Relaxed structures from a DFT study of interstitial N at the prismatic ⟨a⟩ edge dislocation in Ru (P63/mmc)

They can include metastable forms and reference structures, such as a clean host or a free molecule. Learned potentials proposed many of the starting structures, and made any amorphous part.

The defect in the dipole's cell (NRu648), relaxed in PBEsol with the first 420 atoms held:
649
Lattice="36.5623 0 0 1.2785 27.9945 0 0 0 8.4954" pbc="T T T"
Ru 16.396 1.511 0.001
Ru 13.59 1.647 0.001
Ru 35.95 1.571 0.001
Ru 2.203 1.706 0.001
Ru 5.069 1.844 0.001
Ru 10.767 1.772 0.001
Ru 7.897 1.909 0.001
Ru 20.654 3.629 0.001
Ru 17.89 3.741 0.001
Ru 31.65 3.666 0.001
Ru 34.426 3.784 0.001
Ru 0.657 3.914 0.001
Ru 15.121 3.865 0.001
Ru 12.313 3.998 0.001
Ru 3.474 4.056 0.001
Ru 9.509 4.143 0.001
Ru 6.395 4.243 0.001
Ru 22.066 5.915 0.001
Ru 24.777 5.869 0.001
Ru 27.488 5.876 0.001
Ru 30.207 5.932 0.001
Ru 19.352 6 0.001
Ru 32.933 6.026 0.001
Ru 16.627 6.112 0.001
Ru 35.669 6.143 0.001
Ru 13.882 6.231 0.001
Ru 1.887 6.271 0.001
Ru 4.671 6.44 0
Ru 8.126 6.424 0.002
Ru 11.076 6.373 0.001
Ru 23.445 8.224 0.001
Ru 26.122 8.202 0.002
Ru 28.802 8.229 0.001
Ru 20.774 8.295 0.001
Ru 31.477 8.304 0.001
Ru 18.115 8.397 0.001
Ru 34.137 8.417 0.001
Ru 15.479 8.521 0.001
Ru 36.764 8.554 0.001
Ru 2.775 8.739 0.001
Ru 12.884 8.674 0.001
Ru 5.314 8.927 0
Ru 10.343 8.872 0.001
Ru 7.816 8.973 0
Ru 24.787 10.545 0.002
Ru 27.44 10.544 0.001
Ru 22.142 10.601 0.001
Ru 30.089 10.6 0.002
Ru 19.509 10.702 0.001
Ru 32.725 10.705 0.001
Ru 16.89 10.828 0.001
Ru 35.343 10.842 0.001
Ru 1.378 11.002 0.001
Ru 14.286 10.968 0.001
Ru 11.699 11.111 0
Ru 3.963 11.15 0
Ru 9.12 11.232 0
Ru 6.54 11.268 0
Ru 20.863 13.015 0.002
Ru 18.256 13.143 0.001
Ru 33.964 13.14 0.001
Ru 15.657 13.281 0.001
Ru 36.562 13.297 0.001
Ru 2.6 13.446 0.001
Ru 13.059 13.422 0.001
Ru 10.453 13.534 0
Ru 5.211 13.555 0
Ru 7.834 13.588 0
Ru 17.01 15.596 0.001
Ru 1.245 15.732 0.001
Ru 14.404 15.726 0.001
Ru 3.868 15.844 0.001
Ru 11.784 15.834 0.001
Ru 6.508 15.903 0
Ru 9.151 15.898 0
Ru 15.769 18.034 0.001
Ru 2.503 18.141 0.001
Ru 13.133 18.141 0.001
Ru 5.159 18.216 0.001
Ru 7.822 18.243 0
Ru 10.483 18.217 0.001
Ru 14.523 20.439 0.001
Ru 3.776 20.514 0.001
Ru 11.845 20.524 0.001
Ru 6.469 20.566 0.001
Ru 9.158 20.57 0.001
Ru 15.982 22.708 0.001
Ru 2.343 22.786 0.001
Ru 13.249 22.813 0.001
Ru 5.077 22.868 0.001
Ru 7.804 22.904 0.001
Ru 10.526 22.884 0.001
Ru 3.651 25.136 0.001
Ru 14.694 25.067 0.001
Ru 6.417 25.216 0.001
Ru 9.171 25.229 0.001
Ru 11.925 25.176 0.001
Ru 16.175 27.292 0.001
Ru 2.173 27.36 0.001
Ru 13.38 27.418 0.001
Ru 4.981 27.483 0.001
Ru 10.567 27.534 0.001
Ru 7.786 27.562 0.001
Ru 17.763 0.703 2.125
Ru 14.957 0.839 2.125
Ru 0.827 0.902 2.125
Ru 3.659 1.037 2.125
Ru 12.157 0.965 2.125
Ru 6.496 1.134 2.125
Ru 9.307 1.102 2.125
Ru 19.245 2.928 2.125
Ru 16.472 3.05 2.125
Ru 33.07 2.978 2.125
Ru 35.86 3.106 2.125
Ru 2.108 3.243 2.125
Ru 13.678 3.187 2.125
Ru 10.872 3.315 2.124
Ru 4.968 3.399 2.125
Ru 7.934 3.515 2.124
Ru 23.413 5.112 2.125
Ru 26.134 5.093 2.125
Ru 28.861 5.13 2.125
Ru 20.689 5.183 2.125
Ru 31.595 5.213 2.125
Ru 17.957 5.288 2.125
Ru 34.339 5.323 2.125
Ru 0.541 5.446 2.125
Ru 15.217 5.404 2.125
Ru 12.43 5.527 2.125
Ru 3.346 5.568 2.125
Ru 6.318 5.638 2.125
Ru 9.603 5.611 2.124
Ru 24.779 7.427 2.125
Ru 27.469 7.432 2.125
Ru 22.092 7.472 2.125
Ru 30.161 7.484 2.125
Ru 19.414 7.556 2.125
Ru 32.845 7.577 2.125
Ru 16.748 7.666 2.125
Ru 35.508 7.695 2.125
Ru 1.57 7.84 2.125
Ru 14.112 7.795 2.125
Ru 4.108 8.04 2.125
Ru 6.596 8.019 2.122
Ru 11.534 7.96 2.124
Ru 9.025 8.075 2.125
Ru 23.453 9.779 2.125
Ru 26.115 9.755 2.125
Ru 28.778 9.782 2.125
Ru 20.803 9.855 2.125
Ru 31.433 9.858 2.125
Ru 18.169 9.961 2.125
Ru 34.069 9.974 2.125
Ru 15.552 10.085 2.125
Ru 36.681 10.11 2.125
Ru 12.957 10.219 2.124
Ru 2.706 10.267 2.124
Ru 5.28 10.43 2.124
Ru 10.38 10.374 2.124
Ru 7.823 10.495 2.124
Ru 22.152 12.162 2.125
Ru 19.533 12.269 2.125
Ru 32.691 12.267 2.125
Ru 16.926 12.399 2.125
Ru 35.298 12.409 2.125
Ru 14.328 12.541 2.125
Ru 1.331 12.571 2.125
Ru 3.927 12.704 2.124
Ru 11.735 12.678 2.124
Ru 6.529 12.803 2.124
Ru 9.135 12.777 2.124
Ru 18.28 14.714 2.125
Ru 15.679 14.852 2.125
Ru 36.534 14.86 2.125
Ru 2.579 14.997 2.124
Ru 13.073 14.981 2.124
Ru 5.198 15.096 2.124
Ru 7.83 15.126 2.124
Ru 10.457 15.081 2.124
Ru 17.046 17.167 2.125
Ru 1.212 17.295 2.125
Ru 14.427 17.294 2.125
Ru 3.847 17.399 2.124
Ru 11.796 17.395 2.124
Ru 6.497 17.454 2.124
Ru 9.149 17.451 2.124
Ru 15.822 19.598 2.125
Ru 2.46 19.695 2.125
Ru 13.163 19.7 2.124
Ru 5.136 19.769 2.124
Ru 7.815 19.795 2.124
Ru 10.493 19.772 2.124
Ru 14.585 21.995 2.125
Ru 3.73 22.066 2.125
Ru 6.45 22.121 2.124
Ru 9.16 22.127 2.124
Ru 11.872 22.081 2.124
Ru 2.289 24.333 2.125
Ru 16.049 24.255 2.125
Ru 5.052 24.422 2.124
Ru 10.537 24.442 2.125
Ru 13.284 24.367 2.125
Ru 7.796 24.463 2.124
Ru 17.544 26.485 2.125
Ru 14.748 26.611 2.125
Ru 37.363 26.559 2.125
Ru 3.606 26.682 2.125
Ru 11.949 26.733 2.125
Ru 6.4 26.777 2.125
Ru 9.174 26.795 2.124
Ru 16.396 1.511 4.249
Ru 13.59 1.647 4.249
Ru 35.95 1.571 4.249
Ru 2.203 1.706 4.249
Ru 5.069 1.844 4.248
Ru 10.767 1.772 4.249
Ru 7.897 1.909 4.248
Ru 20.654 3.629 4.249
Ru 17.89 3.741 4.249
Ru 31.65 3.666 4.249
Ru 34.426 3.784 4.249
Ru 0.657 3.914 4.249
Ru 15.121 3.864 4.249
Ru 12.313 3.998 4.249
Ru 3.474 4.056 4.248
Ru 9.509 4.143 4.249
Ru 6.395 4.243 4.249
Ru 22.066 5.915 4.249
Ru 24.777 5.869 4.249
Ru 27.488 5.876 4.249
Ru 30.207 5.932 4.249
Ru 19.352 6 4.249
Ru 32.933 6.026 4.249
Ru 16.627 6.112 4.249
Ru 35.669 6.143 4.249
Ru 13.882 6.231 4.248
Ru 1.887 6.271 4.248
Ru 4.671 6.439 4.248
Ru 8.126 6.424 4.25
Ru 11.076 6.373 4.249
Ru 23.445 8.224 4.249
Ru 26.122 8.202 4.249
Ru 28.802 8.229 4.249
Ru 20.774 8.295 4.249
Ru 31.477 8.304 4.249
Ru 18.115 8.397 4.249
Ru 34.137 8.417 4.249
Ru 15.479 8.521 4.249
Ru 36.764 8.554 4.249
Ru 2.775 8.739 4.248
Ru 12.884 8.674 4.248
Ru 5.314 8.927 4.248
Ru 10.343 8.872 4.249
Ru 7.816 8.973 4.247
Ru 24.787 10.545 4.249
Ru 27.44 10.544 4.249
Ru 22.142 10.601 4.249
Ru 30.089 10.6 4.249
Ru 19.509 10.702 4.249
Ru 32.725 10.705 4.249
Ru 16.89 10.828 4.249
Ru 35.343 10.842 4.249
Ru 1.378 11.002 4.248
Ru 14.286 10.968 4.249
Ru 11.699 11.111 4.248
Ru 3.963 11.15 4.248
Ru 9.12 11.232 4.248
Ru 6.54 11.268 4.248
Ru 20.863 13.015 4.249
Ru 18.256 13.143 4.249
Ru 33.964 13.14 4.249
Ru 15.657 13.281 4.249
Ru 36.562 13.297 4.249
Ru 2.6 13.446 4.248
Ru 13.059 13.422 4.248
Ru 10.453 13.534 4.248
Ru 5.211 13.555 4.248
Ru 7.834 13.588 4.248
Ru 17.01 15.596 4.249
Ru 1.245 15.732 4.248
Ru 14.404 15.726 4.248
Ru 3.868 15.844 4.248
Ru 11.784 15.834 4.248
Ru 6.508 15.903 4.248
Ru 9.151 15.898 4.248
Ru 15.769 18.034 4.249
Ru 2.503 18.141 4.248
Ru 13.133 18.141 4.248
Ru 5.159 18.216 4.248
Ru 7.822 18.243 4.248
Ru 10.483 18.217 4.248
Ru 14.523 20.439 4.248
Ru 3.776 20.514 4.248
Ru 11.845 20.524 4.248
Ru 6.469 20.566 4.248
Ru 9.158 20.57 4.248
Ru 15.982 22.708 4.249
Ru 2.343 22.786 4.249
Ru 13.249 22.813 4.248
Ru 5.077 22.868 4.248
Ru 7.804 22.904 4.248
Ru 10.526 22.884 4.248
Ru 3.651 25.136 4.249
Ru 14.694 25.067 4.249
Ru 6.417 25.216 4.248
Ru 9.171 25.229 4.248
Ru 11.925 25.176 4.248
Ru 16.175 27.292 4.249
Ru 2.173 27.36 4.249
Ru 13.38 27.418 4.249
Ru 4.981 27.483 4.249
Ru 10.567 27.534 4.248
Ru 7.786 27.562 4.248
Ru 17.763 0.703 6.373
Ru 14.957 0.839 6.372
Ru 0.827 0.902 6.372
Ru 3.659 1.037 6.372
Ru 12.157 0.965 6.373
Ru 6.496 1.134 6.372
Ru 9.307 1.102 6.372
Ru 19.245 2.928 6.373
Ru 16.472 3.05 6.373
Ru 33.07 2.978 6.373
Ru 35.86 3.106 6.372
Ru 2.108 3.243 6.372
Ru 13.678 3.187 6.373
Ru 10.872 3.315 6.372
Ru 4.968 3.399 6.372
Ru 7.934 3.515 6.372
Ru 23.413 5.112 6.373
Ru 26.134 5.093 6.373
Ru 28.861 5.13 6.373
Ru 20.689 5.183 6.373
Ru 31.595 5.213 6.373
Ru 17.957 5.288 6.373
Ru 34.339 5.323 6.372
Ru 0.541 5.446 6.372
Ru 15.217 5.404 6.373
Ru 12.43 5.527 6.373
Ru 3.346 5.568 6.373
Ru 6.318 5.638 6.373
Ru 9.602 5.611 6.372
Ru 24.779 7.427 6.373
Ru 27.469 7.432 6.373
Ru 22.092 7.472 6.373
Ru 30.161 7.484 6.373
Ru 19.414 7.556 6.373
Ru 32.845 7.577 6.372
Ru 16.748 7.666 6.373
Ru 35.508 7.695 6.373
Ru 1.57 7.84 6.373
Ru 14.112 7.795 6.372
Ru 4.108 8.04 6.372
Ru 6.596 8.019 6.37
Ru 11.534 7.96 6.372
Ru 9.025 8.075 6.372
Ru 23.453 9.779 6.373
Ru 26.115 9.755 6.373
Ru 28.778 9.782 6.373
Ru 20.803 9.855 6.373
Ru 31.433 9.858 6.373
Ru 18.169 9.961 6.373
Ru 34.069 9.974 6.373
Ru 15.552 10.085 6.372
Ru 36.681 10.11 6.372
Ru 12.957 10.219 6.372
Ru 2.706 10.267 6.372
Ru 5.28 10.43 6.371
Ru 10.38 10.374 6.372
Ru 7.823 10.495 6.371
Ru 22.152 12.162 6.373
Ru 19.533 12.269 6.373
Ru 32.691 12.267 6.373
Ru 16.926 12.399 6.372
Ru 35.298 12.409 6.372
Ru 14.328 12.541 6.372
Ru 1.331 12.571 6.372
Ru 3.927 12.704 6.372
Ru 11.735 12.678 6.372
Ru 6.529 12.803 6.371
Ru 9.135 12.777 6.371
Ru 18.28 14.714 6.372
Ru 15.679 14.852 6.372
Ru 36.534 14.86 6.372
Ru 2.579 14.997 6.372
Ru 13.073 14.981 6.372
Ru 5.198 15.096 6.371
Ru 7.83 15.126 6.372
Ru 10.457 15.081 6.371
Ru 17.046 17.167 6.372
Ru 1.212 17.295 6.372
Ru 14.427 17.294 6.372
Ru 3.847 17.399 6.372
Ru 11.796 17.395 6.372
Ru 6.497 17.454 6.372
Ru 9.149 17.451 6.372
Ru 15.822 19.598 6.372
Ru 2.46 19.695 6.372
Ru 13.163 19.7 6.372
Ru 5.136 19.769 6.372
Ru 7.815 19.795 6.372
Ru 10.493 19.772 6.372
Ru 14.585 21.995 6.372
Ru 3.73 22.066 6.372
Ru 6.45 22.121 6.372
Ru 9.16 22.127 6.372
Ru 11.872 22.081 6.372
Ru 2.289 24.333 6.372
Ru 16.049 24.255 6.372
Ru 5.052 24.422 6.372
Ru 10.537 24.442 6.372
Ru 13.284 24.367 6.372
Ru 7.796 24.463 6.372
Ru 17.544 26.485 6.372
Ru 14.748 26.611 6.372
Ru 37.363 26.559 6.372
Ru 3.606 26.682 6.372
Ru 11.949 26.733 6.372
Ru 6.4 26.777 6.372
Ru 9.174 26.795 6.372
Ru 24.768 1.193 0.001
Ru 27.528 1.207 0.002
Ru 21.966 1.279 0.002
Ru 30.343 1.318 0.002
Ru 19.186 1.388 0.002
Ru 33.136 1.438 0.002
Ru 26.142 3.531 0.002
Ru 23.402 3.551 0.001
Ru 28.886 3.57 0.001
Ru 23.479 12.918 0
Ru 26.106 12.871 0.001
Ru 28.739 12.899 0.002
Ru 31.358 12.996 0
Ru 27.411 15.191 0.005
Ru 22.206 15.324 0.001
Ru 32.609 15.425 0.001
Ru 19.612 15.456 0.001
Ru 35.202 15.585 0.001
Ru 20.986 17.774 -0.001
Ru 18.388 17.907 0.001
Ru 33.826 17.879 0
Ru 36.434 18.023 0.001
Ru 22.412 20.05 0.003
Ru 32.389 20.146 0.005
Ru 17.188 20.325 0.001
Ru 35.002 20.3 -0.001
Ru 1.097 20.421 0.002
Ru 30.646 22.377 0
Ru 21.459 22.477 0.003
Ru 18.699 22.588 0.003
Ru 33.411 22.551 0.004
Ru 36.172 22.673 0.003
Ru 25.814 24.526 0.022
Ru 29.069 24.575 0.018
Ru 23.049 24.687 0.016
Ru 31.823 24.747 0.015
Ru 20.222 24.816 0.001
Ru 17.459 24.947 0.002
Ru 34.661 24.89 0.001
Ru 37.433 25.021 0.002
Ru 24.584 26.927 0.008
Ru 21.761 27.03 0.003
Ru 30.292 26.967 0.008
Ru 33.117 27.086 0.002
Ru 18.968 27.164 0.002
Ru 35.927 27.23 0.002
Ru 27.382 19.993 0.189
Ru 26.149 0.409 2.125
Ru 23.352 0.479 2.126
Ru 28.956 0.515 2.125
Ru 20.547 0.579 2.125
Ru 31.77 0.632 2.125
Ru 34.578 0.77 2.125
Ru 22.008 2.829 2.125
Ru 24.772 2.764 2.125
Ru 27.518 2.776 2.125
Ru 30.291 2.863 2.125
Ru 24.785 12.099 2.125
Ru 27.429 12.093 2.125
Ru 30.069 12.152 2.125
Ru 26.101 14.408 2.125
Ru 28.732 14.437 2.125
Ru 23.484 14.462 2.125
Ru 31.342 14.54 2.125
Ru 20.879 14.577 2.125
Ru 33.941 14.698 2.125
Ru 27.406 16.729 2.125
Ru 24.822 16.754 2.125
Ru 29.99 16.814 2.125
Ru 22.247 16.896 2.125
Ru 19.654 17.024 2.125
Ru 32.566 16.996 2.125
Ru 35.163 17.147 2.125
Ru 26.096 18.996 2.124
Ru 28.688 19.016 2.123
Ru 23.603 19.142 2.125
Ru 31.189 19.243 2.125
Ru 21.053 19.32 2.125
Ru 33.758 19.428 2.125
Ru 18.459 19.472 2.125
Ru 36.371 19.581 2.125
Ru 22.749 21.599 2.125
Ru 26.088 21.569 2.125
Ru 28.878 21.582 2.135
Ru 32.112 21.684 2.126
Ru 20.038 21.765 2.125
Ru 17.296 21.877 2.125
Ru 34.829 21.854 2.125
Ru 1.013 21.969 2.125
Ru 24.388 23.795 2.125
Ru 27.465 23.884 2.125
Ru 30.48 23.862 2.126
Ru 21.592 24.008 2.125
Ru 18.8 24.128 2.125
Ru 33.286 24.083 2.125
Ru 36.082 24.21 2.125
Ru 25.948 26.112 2.126
Ru 28.924 26.145 2.126
Ru 23.16 26.228 2.125
Ru 31.719 26.283 2.125
Ru 20.322 26.351 2.125
Ru 34.565 26.422 2.125
Ru 27.384 19.995 4.057
Ru 24.769 1.193 4.249
Ru 27.528 1.207 4.249
Ru 21.966 1.279 4.248
Ru 30.344 1.318 4.248
Ru 19.186 1.388 4.248
Ru 33.136 1.438 4.248
Ru 26.142 3.531 4.249
Ru 23.402 3.551 4.249
Ru 28.886 3.57 4.25
Ru 26.106 12.871 4.249
Ru 28.739 12.899 4.249
Ru 27.411 15.191 4.245
Ru 22.206 15.324 4.249
Ru 32.609 15.425 4.249
Ru 19.612 15.456 4.249
Ru 35.202 15.585 4.249
Ru 18.388 17.907 4.249
Ru 36.434 18.023 4.249
Ru 22.412 20.05 4.248
Ru 32.39 20.146 4.246
Ru 17.188 20.325 4.249
Ru 1.097 20.421 4.249
Ru 30.646 22.378 4.25
Ru 21.459 22.476 4.247
Ru 18.699 22.588 4.247
Ru 33.41 22.551 4.247
Ru 36.172 22.673 4.248
Ru 25.814 24.527 4.23
Ru 29.068 24.575 4.233
Ru 23.049 24.687 4.236
Ru 31.823 24.747 4.236
Ru 20.221 24.816 4.249
Ru 17.46 24.946 4.248
Ru 34.661 24.89 4.25
Ru 37.433 25.021 4.248
Ru 24.584 26.927 4.243
Ru 21.761 27.03 4.247
Ru 30.291 26.967 4.243
Ru 33.117 27.086 4.248
Ru 18.968 27.164 4.248
Ru 35.927 27.231 4.248
Ru 23.479 12.918 4.25
Ru 31.358 12.996 4.25
Ru 24.805 15.224 4.252
Ru 30.015 15.282 4.252
Ru 26.133 17.517 4.252
Ru 23.569 17.638 4.252
Ru 28.669 17.553 4.252
Ru 31.238 17.724 4.253
Ru 20.986 17.774 4.251
Ru 33.826 17.879 4.251
Ru 24.942 19.91 4.29
Ru 29.845 19.954 4.277
Ru 19.825 20.2 4.252
Ru 35.002 20.3 4.251
Ru 24.23 22.328 4.255
Ru 27.465 22.472 4.301
Ru 27.431 26.819 4.262
Ru 26.149 0.42 6.373
Ru 23.345 0.485 6.373
Ru 28.964 0.521 6.373
Ru 20.544 0.582 6.373
Ru 31.773 0.634 6.373
Ru 34.578 0.771 6.373
Ru 22.005 2.832 6.373
Ru 24.772 2.763 6.373
Ru 27.517 2.775 6.373
Ru 30.295 2.866 6.373
Ru 24.785 12.1 6.373
Ru 27.429 12.094 6.373
Ru 30.069 12.152 6.373
Ru 26.106 14.409 6.373
Ru 28.728 14.437 6.373
Ru 23.487 14.467 6.373
Ru 31.339 14.547 6.373
Ru 20.881 14.578 6.373
Ru 33.939 14.698 6.373
Ru 27.408 16.71 6.372
Ru 24.834 16.778 6.373
Ru 29.981 16.842 6.373
Ru 22.249 16.893 6.373
Ru 19.653 17.026 6.373
Ru 32.565 16.992 6.373
Ru 35.164 17.149 6.373
Ru 26.185 19.031 6.374
Ru 28.617 19.075 6.372
Ru 23.619 19.159 6.373
Ru 21.065 19.329 6.373
Ru 31.177 19.26 6.373
Ru 33.747 19.435 6.373
Ru 18.46 19.471 6.373
Ru 36.371 19.58 6.373
Ru 25.622 21.529 6.375
Ru 22.722 21.617 6.373
Ru 29.284 21.559 6.374
Ru 32.141 21.698 6.374
Ru 20.017 21.77 6.373
Ru 17.296 21.878 6.373
Ru 34.848 21.859 6.373
Ru 1.013 21.969 6.373
N 27.442 22.12 6.372
Ru 24.318 23.857 6.373
Ru 30.551 23.915 6.374
Ru 21.593 24.018 6.373
Ru 18.794 24.129 6.373
Ru 27.456 24.101 6.376
Ru 33.284 24.093 6.373
Ru 36.089 24.211 6.373
Ru 25.873 26.122 6.373
Ru 23.152 26.237 6.373
Ru 29.001 26.16 6.373
Ru 31.725 26.292 6.373
Ru 20.315 26.354 6.373
Ru 34.572 26.425 6.373
Ru 27.471 22.47 8.449
Ru 24.805 15.224 8.494
Ru 30.016 15.282 8.494
Ru 26.132 17.516 8.494
Ru 23.568 17.637 8.494
Ru 28.669 17.553 8.493
Ru 31.238 17.725 8.493
Ru 24.94 19.909 8.456
Ru 29.845 19.955 8.469
Ru 19.825 20.2 8.494
Ru 24.23 22.328 8.494
Ru 27.431 26.818 8.484
